Relaxed structures from a DFT study of these cases:
- an O vacancy near the interface of amorphous Al2O3 on amorphous InGa3Zn2O8
- an O vacancy with added 2 H near the interface of amorphous Al2O3 on amorphous InGa3Zn2O8

They can include metastable forms and reference structures, such as a clean host or a free molecule. Learned potentials proposed many of the starting structures, and made any amorphous part.

A periodic cell (Al52Ga30H2In10O157Zn20, charge +2), relaxed in HSE06:
271
Lattice="11 0 0 0 11 0 0 0 25.3497" pbc="T T T"
Ga 8.364 3.936 0.223
O 7.872 9.375 0.213
O 0.277 9.908 0.282
In 2.529 3.899 0.405
Zn 7.531 0.318 0.694
Zn 3.601 0.68 0.674
O 5.597 7.185 0.651
Ga 5.539 5.237 0.942
Ga 9.582 9.091 0.926
Ga 3.442 7.33 0.977
O 3.683 5.464 1.122
O 8.941 5.496 1.128
O 5.8 3.194 1.201
In 10.971 6.196 1.222
O 1.515 7.717 1.173
O 8.972 2.862 1.607
O 0.343 1.011 1.743
O 2.974 2.305 1.665
Zn 10.917 2.896 1.655
O 3.269 10.134 1.755
Zn 1.433 9.676 1.895
O 8.967 10.547 2.143
O 6.262 0.355 2.178
O 0.735 4.497 2.329
O 9.863 7.797 2.321
Ga 6.016 2.093 2.615
Zn 8.292 6.411 2.749
O 3.936 7.821 2.739
O 5.979 5.516 2.776
Ga 10.278 0.396 3.118
O 7.234 8.005 3.072
Zn 8.637 3.659 3.282
Ga 5.608 7.287 3.317
Ga 2.791 2.017 3.442
In 7.267 10.009 3.447
Ga 3.842 9.903 3.46
O 0.341 9.837 3.587
O 4.619 2.541 3.853
Zn 4.745 4.576 3.879
O 0.929 6.746 3.894
O 7.237 2.43 3.961
Ga 10.677 8.08 3.966
Ga 1.234 4.845 4.064
O 2.84 0.368 4.154
O 9.954 1.813 4.291
O 8.663 5.235 4.3
Zn 2.789 7.147 4.256
O 5.409 9.785 4.395
O 1.722 2.968 4.553
O 3.081 5.221 4.659
O 2.951 8.916 4.999
O 8.542 10.662 4.983
O 5.151 7.223 5.138
Zn 1.57 10.304 5.091
Ga 8.259 1.507 5.233
Ga 5.429 2.449 5.559
O 5.856 4.254 5.621
O 10.008 8.014 5.652
Zn 10.654 2.915 5.806
O 0.481 4.7 5.806
Ga 4.612 8.852 5.943
O 6.609 1.202 6.197
In 7.762 4.974 6.182
Zn 4.763 5.861 6.381
O 8.711 2.862 6.515
In 2.391 3.849 6.479
Zn 10.678 6.3 6.609
O 3.981 2.411 6.73
In 9.02 9.532 6.692
O 0.566 10.287 6.696
O 4.51 10.434 6.998
O 7.013 9.131 7.23
O 0.869 2.442 7.395
Ga 6.286 10.806 7.402
O 9.097 5.723 7.497
O 1.228 7.043 7.53
Zn 1.536 0.63 7.622
O 3.584 5.054 7.702
O 6.256 5.98 7.664
O 4.177 8.015 7.719
Ga 0.78 8.751 7.774
O 8.679 0.232 8.094
Ga 4.368 1.863 8.433
In 7.906 2.217 8.46
O 10.03 8.9 8.499
Zn 2.829 6.691 8.631
Ga 3.809 9.728 8.63
O 6.034 1.121 8.755
In 6.109 7.79 8.754
O 3.042 0.699 8.859
Ga 5.327 4.802 8.896
O 2.01 9.404 8.927
Ga 0.196 2.662 9.125
O 6.998 3.966 9.155
Zn 8.696 5.095 9.263
O 9.512 3.175 9.574
O 4.353 3.254 9.643
O 5.382 9.625 9.649
O 0.101 0.846 9.717
O 1.389 3.893 9.779
Ga 9.469 10.898 9.771
O 4.697 6.269 9.898
Ga 9.445 7.888 9.917
O 7.685 7.385 10.066
O 10.06 6.229 10.293
Zn 1.75 10.942 10.265
Zn 6.219 0.151 10.59
O 8.135 0.948 10.637
Ga 2.857 3.225 10.684
O 2.116 6.779 10.735
O 9.777 9.451 11.015
In 0.627 5.306 11.219
O 2.771 9.775 11.36
O 2.284 1.662 11.474
Ga 4.032 6.135 11.616
In 9.019 2.589 11.686
Zn 7.648 6.455 11.797
Ga 2.115 8.224 11.912
O 3.093 4.526 11.991
O 5.189 0.843 12.086
O 8.385 4.669 12.114
H 5.987 4.852 12.105
O 10.963 3.398 12.174
O 5.791 5.76 12.356
Zn 3.468 0.142 12.474
Ga 0.901 1.59 12.757
Ga 9.87 9.093 12.841
O 3.56 7.46 12.859
O 10.098 1.133 13.048
O 8.399 7.91 12.988
O 0.574 8.269 13.05
H 4.975 3.263 13.3
O 0.523 5.638 13.329
Ga 5.895 1.891 13.361
O 7.563 2.591 13.407
O 1.783 0.093 13.536
Zn 3.38 3.637 13.667
Al 8.15 4.242 13.779
Al 0.227 4.037 13.941
O 6.765 10.308 13.929
O 1.539 2.787 14.028
Ga 7.209 8.604 14.183
Al 0.621 7.029 14.362
O 9.733 9.912 14.514
Al 3.772 7.493 14.634
O 9.619 3.862 14.655
O 7.547 5.602 14.736
Ga 9.669 0.785 14.823
O 4.194 5.726 15
O 5.773 7.628 14.974
O 3.379 9.282 15.053
Al 2.033 10.505 15.143
O 5.55 1.5 15.182
O 2.114 6.865 15.227
Al 6.544 0.048 15.471
Al 5.886 5.793 15.493
O 10.268 7.267 15.481
O 3.302 3.473 15.643
O 0.904 4.324 15.809
Al 1.595 2.54 15.892
Al 2.611 5.22 15.874
Al 8.646 6.53 15.909
O 8.194 0.474 15.993
O 10.713 1.891 15.99
O 8.112 8.309 15.96
O 2.419 0.973 16.053
Al 10.03 8.982 16.067
O 0.732 9.699 16.066
Al 4.82 2.768 16.242
O 5.919 4.154 16.364
Al 9.879 3.533 16.452
O 5.769 9.85 16.482
Al 4.108 9.401 16.668
Al 6.385 8.178 16.849
O 9.063 5.142 16.927
O 8.187 2.873 17.044
O 6.858 6.38 17.06
O 4.347 7.731 17.144
Al 7.388 4.421 17.358
Al 8.089 1.239 17.608
O 2.708 5.383 17.616
O 2.997 10.215 17.633
O 4.443 1.996 17.727
O 1.702 2.615 17.798
Al 1.274 9.656 17.784
Al 2.828 1.042 17.951
O 10.276 9.125 18.049
O 10.461 3.484 18.211
Al 3.054 7.04 18.185
O 1.549 7.981 18.206
O 6.642 0.584 18.337
Al 1.366 4.379 18.389
O 9.522 0.84 18.524
Al 0.079 1.829 18.547
O 6.934 8.506 18.493
O 1.037 0.241 18.578
O 0.252 5.738 18.551
Al 9.599 5.069 18.942
Al 10.908 7.429 18.936
Al 7.385 6.826 18.981
O 9.135 6.883 18.996
O 7.602 4.836 19.064
Al 5.27 1.539 19.259
Al 9.601 10.261 19.35
Al 6.483 10.018 19.489
O 4.803 9.36 19.643
O 3.528 0.921 19.687
O 3.585 6.813 19.818
O 6.11 2.911 20.139
O 2.006 4.283 20.099
O 6.069 6.444 20.103
O 8.116 10.104 20.213
O 0.621 1.921 20.25
Al 1.114 0.173 20.487
O 5.864 0.464 20.643
Al 6.238 4.699 20.556
Al 5.02 7.848 20.649
O 2.192 9.741 20.569
O 9.89 4.741 20.663
O 0.313 7.494 20.652
Al 3.867 10.44 20.7
O 10.582 10.324 20.765
Al 3.064 5.52 20.871
Al 1.421 3.055 21.268
O 4.48 4.585 21.389
Al 6.713 1.819 21.507
Al 1.833 8.171 21.544
O 6.399 8.681 21.484
Al 0.158 5.842 21.551
O 3.704 8.27 21.882
Al 7.754 9.626 21.893
O 8.382 2.373 21.972
O 7.295 4.892 22.032
O 1.913 6.284 21.952
Al 8.985 4.242 22.147
O 1.127 0.417 22.27
O 2.785 2.466 22.27
O 0.504 4.011 22.39
O 4.021 10.958 22.478
Al 10.745 10.199 22.599
Al 4.244 3.382 22.67
O 9.22 9.078 22.715
O 7.233 0.141 22.841
O 5.732 2.453 22.848
O 9.877 6.051 22.76
O 0.921 8.844 23.034
Al 2.589 0.838 23.055
O 5.106 6.439 23.318
Al 6.662 5.785 23.436
Al 8.574 1.415 23.478
Al 9.34 7.492 23.545
Al 4.3 7.943 23.486
Al 5.49 10.843 23.507
O 10.059 0.5 23.867
O 9.335 3.772 23.942
O 7.665 7.136 24.01
Al 0.098 3.977 24.072
O 5.499 9.168 24.092
O 4.127 3.495 24.421
O 2.973 8.04 24.634
O 2.162 0.556 24.698
Al 5.78 2.603 24.774
O 6.692 4.602 24.818
Al 1.137 8.404 24.782
O 5.188 0.873 24.901
O 7.598 1.93 24.869
O 0.979 5.164 25.003
O 10.351 7.718 24.982
Al 6.663 8.21 25.043
O 0.578 2.606 25.069
Al 0.458 0.763 25.232

A periodic cell (Al52Ga30H2In10O157Zn20, charge +2), relaxed in HSE06:
271
Lattice="11 0 0 0 11 0 0 0 25.3497" pbc="T T T"
Ga 8.363 3.935 0.224
O 7.872 9.375 0.211
O 0.276 9.907 0.281
In 2.527 3.9 0.408
O 5.591 7.188 0.639
Zn 7.534 0.317 0.694
Zn 3.599 0.678 0.673
Ga 5.537 5.239 0.942
Ga 9.582 9.089 0.926
Ga 3.446 7.334 0.977
O 3.683 5.466 1.12
O 8.943 5.495 1.125
O 5.802 3.194 1.2
In 10.974 6.195 1.223
O 1.517 7.718 1.17
O 8.973 2.86 1.607
O 0.343 1.009 1.743
O 2.976 2.303 1.664
Zn 10.917 2.894 1.656
O 3.274 10.127 1.749
Zn 1.436 9.678 1.892
O 8.969 10.545 2.142
O 6.264 0.351 2.177
O 0.742 4.492 2.324
O 9.864 7.795 2.319
Ga 6.02 2.09 2.613
Zn 8.293 6.406 2.749
O 3.941 7.819 2.741
O 5.981 5.518 2.773
Ga 10.28 0.393 3.119
O 7.236 8.003 3.067
Zn 8.641 3.653 3.285
Ga 5.611 7.286 3.327
Ga 2.797 2.013 3.441
In 7.271 10.006 3.448
Ga 3.848 9.893 3.456
O 0.346 9.835 3.584
O 4.624 2.538 3.85
Zn 4.752 4.572 3.879
O 0.931 6.741 3.887
O 7.24 2.423 3.959
Ga 10.682 8.078 3.962
O 2.849 0.361 4.147
Ga 1.24 4.838 4.062
O 9.958 1.813 4.289
O 8.663 5.231 4.298
Zn 2.791 7.142 4.258
O 5.413 9.774 4.395
O 1.728 2.961 4.553
O 3.085 5.216 4.655
O 2.956 8.911 5
O 8.552 10.657 4.98
O 5.154 7.215 5.145
Zn 1.578 10.302 5.086
Ga 8.265 1.501 5.232
Ga 5.435 2.442 5.556
O 5.861 4.247 5.618
O 10.015 8.015 5.647
Zn 10.657 2.913 5.811
O 0.487 4.696 5.802
Ga 4.614 8.845 5.947
O 6.613 1.19 6.19
In 7.766 4.968 6.186
Zn 4.77 5.85 6.388
O 8.717 2.854 6.513
In 2.397 3.847 6.479
Zn 10.69 6.303 6.6
O 3.985 2.402 6.724
In 9.029 9.528 6.694
O 0.585 10.291 6.695
O 4.515 10.424 7.003
O 7.021 9.127 7.231
O 0.879 2.441 7.398
Ga 6.292 10.799 7.402
O 9.113 5.719 7.485
O 1.244 7.048 7.51
Zn 1.559 0.634 7.615
O 3.585 5.05 7.704
O 6.265 5.97 7.661
O 4.188 8.007 7.731
Ga 0.798 8.754 7.769
O 8.697 0.227 8.096
Ga 4.38 1.856 8.427
In 7.924 2.207 8.463
O 10.05 8.896 8.491
Zn 2.834 6.685 8.622
Ga 3.821 9.721 8.641
O 6.045 1.115 8.752
In 6.122 7.781 8.757
O 3.054 0.695 8.862
Ga 5.358 4.787 8.908
O 2.022 9.398 8.935
Ga 0.217 2.659 9.134
O 7.03 3.96 9.139
Zn 8.726 5.094 9.253
O 4.373 3.246 9.634
O 9.532 3.175 9.572
O 0.113 0.847 9.732
O 5.396 9.62 9.658
O 1.414 3.89 9.782
Ga 9.479 10.902 9.778
O 4.742 6.245 9.911
Ga 9.471 7.883 9.908
O 7.719 7.357 10.032
O 10.106 6.229 10.271
Zn 1.762 10.942 10.266
Zn 6.222 0.159 10.598
O 8.142 0.956 10.633
Ga 2.887 3.228 10.685
O 2.15 6.788 10.729
O 9.78 9.447 11.01
In 0.655 5.304 11.219
O 2.783 9.779 11.367
O 2.298 1.672 11.48
Ga 4.031 6.162 11.609
In 9.018 2.603 11.683
Zn 7.642 6.42 11.749
Ga 2.108 8.234 11.919
O 3.119 4.538 11.987
O 5.187 0.874 12.086
O 8.431 4.686 12.115
O 10.971 3.396 12.17
O 5.786 6.079 12.413
Zn 3.472 0.155 12.477
Ga 0.899 1.598 12.75
Ga 9.863 9.086 12.837
O 3.495 7.449 12.906
O 10.094 1.14 13.045
O 8.408 7.896 12.986
O 0.565 8.268 13.049
H 5.705 6.585 13.226
Ga 5.874 1.96 13.342
H 4.985 3.337 13.316
O 0.55 5.633 13.328
O 7.564 2.601 13.402
O 1.777 0.098 13.533
Zn 3.369 3.645 13.666
Al 8.127 4.258 13.765
Al 0.215 4.037 13.935
O 6.759 10.302 13.908
O 1.534 2.793 14.03
Ga 7.226 8.611 14.174
Al 0.615 7.026 14.359
O 9.723 9.91 14.512
O 9.604 3.892 14.652
Al 3.726 7.505 14.678
Ga 9.655 0.787 14.813
O 7.502 5.588 14.755
O 5.77 7.616 14.94
O 4.184 5.737 15.026
O 3.366 9.294 15.066
Al 2.019 10.512 15.141
O 5.538 1.517 15.165
O 2.086 6.865 15.264
Al 6.529 0.059 15.437
O 10.255 7.262 15.471
O 3.291 3.475 15.646
Al 5.86 5.791 15.579
O 0.887 4.321 15.817
Al 1.581 2.539 15.891
Al 2.591 5.213 15.885
Al 8.636 6.52 15.896
O 8.175 0.476 15.98
O 10.7 1.897 15.977
O 8.106 8.304 15.959
O 2.405 0.974 16.056
Al 10.027 8.979 16.063
O 0.724 9.698 16.065
Al 4.804 2.762 16.248
Al 9.871 3.538 16.446
O 5.893 4.152 16.422
O 5.768 9.856 16.462
Al 4.106 9.415 16.677
O 9.043 5.144 16.932
Al 6.403 8.203 16.853
O 8.182 2.864 17.042
O 6.837 6.397 17.08
O 4.33 7.732 17.121
Al 7.386 4.399 17.379
Al 8.074 1.227 17.603
O 2.7 5.38 17.623
O 2.988 10.218 17.641
O 4.43 1.98 17.727
O 1.69 2.615 17.8
Al 1.266 9.657 17.783
Al 2.814 1.042 17.957
O 10.268 9.124 18.047
O 10.449 3.488 18.21
Al 3.042 7.042 18.18
O 1.54 7.983 18.209
O 6.633 0.58 18.347
Al 1.353 4.379 18.391
O 9.516 0.839 18.512
Al 0.067 1.833 18.549
O 0.242 5.741 18.548
O 6.933 8.516 18.501
O 1.026 0.242 18.578
Al 9.592 5.072 18.947
Al 10.899 7.431 18.94
Al 7.376 6.83 18.985
O 9.126 6.885 19.005
O 7.597 4.835 19.075
Al 5.262 1.531 19.26
Al 9.6 10.266 19.347
Al 6.476 10.006 19.528
O 4.782 9.361 19.629
O 3.512 0.924 19.695
O 3.581 6.812 19.811
O 6.104 2.908 20.138
O 1.997 4.285 20.1
O 6.063 6.446 20.108
O 8.122 10.129 20.219
O 0.611 1.923 20.251
Al 1.111 0.175 20.487
Al 6.232 4.698 20.558
Al 5.007 7.851 20.637
O 2.184 9.74 20.571
O 5.847 0.462 20.652
O 9.889 4.739 20.666
O 0.307 7.492 20.655
Al 3.857 10.439 20.701
O 10.582 10.323 20.764
Al 3.06 5.52 20.867
Al 1.417 3.054 21.269
O 4.474 4.583 21.387
O 6.399 8.716 21.433
Al 6.708 1.817 21.507
Al 1.827 8.172 21.544
Al 0.157 5.84 21.554
O 3.703 8.273 21.877
Al 7.76 9.637 21.893
O 8.378 2.376 21.97
O 7.292 4.891 22.032
O 1.913 6.286 21.951
Al 8.981 4.241 22.147
O 1.123 0.421 22.269
O 2.781 2.468 22.271
O 0.503 4.013 22.392
O 4.013 10.957 22.48
Al 10.743 10.202 22.598
Al 4.24 3.382 22.671
O 9.219 9.078 22.715
O 7.232 0.147 22.84
O 5.728 2.452 22.848
O 9.875 6.048 22.763
O 0.919 8.845 23.034
Al 2.584 0.839 23.056
O 5.109 6.445 23.302
Al 6.661 5.786 23.436
Al 8.575 1.424 23.479
Al 9.341 7.492 23.545
Al 4.297 7.944 23.482
Al 5.487 10.848 23.502
O 10.057 0.502 23.867
O 9.332 3.765 23.94
O 7.662 7.14 24.002
Al 0.096 3.977 24.074
O 5.506 9.167 24.073
O 4.125 3.497 24.422
O 2.974 8.043 24.631
O 2.16 0.555 24.699
Al 5.776 2.602 24.775
O 6.691 4.606 24.819
Al 1.136 8.405 24.782
O 5.186 0.872 24.901
O 7.595 1.932 24.87
O 0.978 5.164 25.002
O 10.352 7.718 24.981
Al 6.663 8.213 25.037
O 0.576 2.605 25.07
Al 0.456 0.763 25.233

A periodic cell (Al52Ga30H2In10O157Zn20, charge +1, net moment 1 μB), relaxed in HSE06:
271
Lattice="11 0 0 0 11 0 0 0 25.3497" pbc="T T T"
Ga 8.363 3.951 0.219
O 7.861 9.371 0.218
O 0.27 9.906 0.277
In 2.529 3.902 0.394
Zn 7.52 0.312 0.7
Zn 3.584 0.687 0.67
O 5.596 7.192 0.677
Ga 5.535 5.242 0.943
Ga 9.576 9.093 0.922
Ga 3.441 7.337 0.974
O 3.679 5.468 1.117
O 8.939 5.505 1.136
O 5.787 3.194 1.192
In 10.971 6.2 1.23
O 1.511 7.721 1.171
O 8.977 2.87 1.591
Zn 10.925 2.893 1.647
O 0.334 1.006 1.732
O 2.96 2.312 1.666
O 3.272 10.131 1.745
Zn 1.432 9.689 1.885
O 8.967 10.55 2.142
O 6.267 0.364 2.197
O 0.723 4.496 2.341
O 9.866 7.809 2.322
Ga 6.034 2.111 2.614
O 3.93 7.822 2.744
O 5.979 5.524 2.778
Zn 8.293 6.425 2.756
Ga 10.277 0.402 3.122
O 7.236 8.012 3.089
Zn 8.674 3.683 3.267
Ga 5.606 7.297 3.324
Ga 2.809 2.035 3.45
Ga 3.85 9.898 3.451
In 7.278 10.017 3.468
O 0.358 9.853 3.584
O 7.268 2.466 3.937
O 4.636 2.563 3.85
Zn 4.757 4.598 3.902
O 0.927 6.747 3.894
Ga 10.69 8.097 3.961
O 2.871 0.377 4.141
Ga 1.239 4.839 4.074
O 9.983 1.841 4.284
O 8.68 5.251 4.297
Zn 2.786 7.149 4.269
O 5.413 9.759 4.392
O 1.742 2.97 4.574
O 3.082 5.226 4.663
O 2.95 8.922 4.999
O 8.591 10.685 4.966
O 5.138 7.214 5.149
Zn 1.591 10.336 5.085
Ga 8.279 1.53 5.209
Ga 5.439 2.468 5.559
O 5.875 4.268 5.629
O 10.029 8.057 5.647
Zn 10.677 2.923 5.847
O 0.499 4.713 5.818
Ga 4.599 8.843 5.952
O 6.608 1.176 6.109
In 7.788 4.98 6.187
Zn 4.782 5.872 6.43
O 8.726 2.864 6.506
In 2.414 3.893 6.508
Zn 10.726 6.353 6.592
O 4.003 2.44 6.738
In 9.083 9.586 6.712
O 0.639 10.337 6.712
O 4.512 10.432 6.988
O 7.069 9.182 7.231
O 0.924 2.483 7.442
Ga 6.284 10.826 7.352
O 9.156 5.731 7.459
O 1.293 7.095 7.483
Zn 1.608 0.671 7.652
O 3.589 5.099 7.743
O 6.294 5.992 7.671
O 4.217 8.027 7.76
Ga 0.862 8.797 7.786
O 8.832 0.276 8.094
Ga 4.43 1.911 8.44
In 8.008 2.224 8.488
O 10.12 8.926 8.493
O 6.103 1.153 8.694
Zn 2.836 6.714 8.692
Ga 3.862 9.754 8.657
In 6.166 7.818 8.765
O 3.124 0.734 8.877
Ga 5.439 4.831 8.962
O 2.063 9.461 8.967
O 7.108 3.987 9.136
Ga 0.315 2.707 9.204
Zn 8.778 5.138 9.235
O 9.614 3.223 9.57
O 4.462 3.292 9.643
O 5.452 9.668 9.643
O 0.2 0.892 9.796
O 1.53 3.941 9.834
Ga 9.564 10.936 9.795
O 7.804 7.365 9.94
Ga 9.538 7.928 9.915
O 4.86 6.277 9.992
Zn 1.874 0.01 10.323
O 10.118 6.252 10.307
Zn 6.278 0.211 10.566
O 8.192 1.008 10.587
O 2.119 6.908 10.649
Ga 3.022 3.328 10.763
O 9.788 9.481 11.022
In 0.733 5.389 11.196
O 2.911 9.839 11.413
O 2.383 1.752 11.509
In 9.057 2.635 11.675
Zn 7.77 6.427 11.678
Ga 4.358 6.338 11.774
Ga 2.165 8.284 11.905
O 5.251 1.006 11.994
O 3.401 4.661 12.008
O 0.003 3.449 12.14
O 8.336 4.649 12.097
O 6.014 6.902 12.42
Zn 3.545 0.221 12.553
Ga 0.93 1.653 12.727
Ga 9.835 9.067 12.869
O 10.116 1.195 13.003
O 3.45 7.458 12.986
O 8.455 7.853 12.983
O 0.596 8.289 13.002
Ga 5.906 2.028 13.322
O 0.681 5.635 13.292
O 7.635 2.564 13.435
H 5.122 3.448 13.414
O 1.674 0.078 13.507
Ga 6.689 8.261 13.517
Zn 3.466 3.828 13.727
O 6.59 10.052 13.74
Al 8.13 4.247 13.771
Al 0.257 4.065 13.907
O 1.574 2.833 14.01
H 3.666 0.927 14.098
Al 0.702 7.048 14.295
O 9.781 9.941 14.5
O 9.643 3.971 14.617
Ga 9.662 0.795 14.762
O 7.497 5.576 14.75
Al 3.729 7.489 14.801
O 4.177 5.668 14.978
O 5.579 1.448 15.111
O 5.765 7.605 15.076
O 3.363 9.313 15.056
Al 1.994 10.483 15.12
Al 6.521 10.898 15.243
O 2.089 6.832 15.305
O 10.331 7.238 15.361
Al 5.853 5.791 15.581
O 3.301 3.438 15.666
O 8.12 0.454 15.849
O 0.884 4.303 15.825
Al 8.732 6.519 15.778
O 10.689 1.91 15.93
Al 1.584 2.527 15.869
Al 2.58 5.184 15.913
O 2.374 0.946 16.04
Al 10.017 8.934 16.022
O 8.291 8.238 16.106
O 0.727 9.656 16.073
Al 4.836 2.705 16.211
Al 9.898 3.568 16.415
O 5.903 4.112 16.38
O 5.785 9.84 16.439
Al 6.604 8.237 16.713
Al 4.117 9.386 16.678
O 9.057 5.173 16.902
O 8.205 2.872 16.969
O 4.118 7.671 16.999
O 6.773 6.364 17.11
Al 7.398 4.42 17.326
Al 8.057 1.214 17.478
O 2.658 5.335 17.648
O 4.427 1.943 17.694
O 2.995 10.2 17.65
O 1.671 2.586 17.787
Al 1.255 9.632 17.788
Al 2.803 1.02 17.942
O 10.279 9.113 18.088
O 10.447 3.485 18.198
Al 2.969 7.012 18.17
O 6.644 0.599 18.316
O 1.496 7.968 18.253
O 9.484 0.813 18.442
Al 1.301 4.353 18.396
O 6.895 8.527 18.44
Al 0.045 1.812 18.523
O 1.018 0.228 18.574
O 0.211 5.738 18.589
Al 7.334 6.834 18.909
O 7.599 4.792 19.047
Al 9.553 5.075 18.958
O 9.083 6.876 19.047
Al 10.849 7.44 18.961
Al 5.255 1.541 19.237
Al 9.566 10.256 19.329
Al 6.473 10.048 19.4
O 4.813 9.358 19.65
O 3.511 0.926 19.684
O 3.569 6.807 19.791
O 6.078 2.911 20.132
O 1.98 4.263 20.097
O 6.057 6.437 20.074
O 0.582 1.915 20.236
O 8.076 10.065 20.196
Al 1.087 0.167 20.475
Al 6.237 4.7 20.527
O 5.851 0.462 20.62
Al 5.012 7.837 20.638
O 2.178 9.743 20.575
O 9.869 4.718 20.674
O 0.272 7.5 20.678
Al 3.857 10.443 20.685
Al 3.045 5.511 20.842
O 10.54 10.345 20.758
Al 1.397 3.038 21.261
O 4.465 4.593 21.383
Al 6.687 1.818 21.489
Al 0.136 5.835 21.543
Al 1.813 8.161 21.536
O 6.364 8.606 21.566
O 1.894 6.271 21.931
O 3.684 8.241 21.873
Al 7.716 9.588 21.875
O 8.355 2.36 21.976
O 7.275 4.888 22.026
Al 8.961 4.229 22.15
O 1.105 0.418 22.262
O 2.773 2.457 22.259
O 0.496 3.999 22.392
O 4.01 10.946 22.471
Al 10.719 10.193 22.584
Al 4.23 3.382 22.655
O 9.197 9.069 22.704
O 7.209 0.115 22.833
O 5.715 2.446 22.84
O 9.867 6.043 22.767
Al 2.574 0.828 23.041
O 0.906 8.846 23.031
Al 6.649 5.785 23.431
O 5.084 6.421 23.371
Al 8.539 1.377 23.467
Al 9.328 7.488 23.54
Al 4.291 7.937 23.474
Al 5.474 10.829 23.508
O 10.038 0.487 23.862
O 9.321 3.78 23.942
O 7.655 7.128 24.019
Al 0.085 3.978 24.069
O 5.471 9.164 24.116
O 4.117 3.49 24.41
O 2.962 8.038 24.628
O 2.151 0.554 24.688
Al 5.769 2.596 24.766
O 6.691 4.602 24.819
Al 1.127 8.405 24.776
O 5.173 0.868 24.898
O 7.582 1.911 24.863
O 0.968 5.158 25.01
O 10.342 7.718 24.98
Al 6.651 8.205 25.044
O 0.567 2.602 25.06
Al 0.443 0.76 25.219
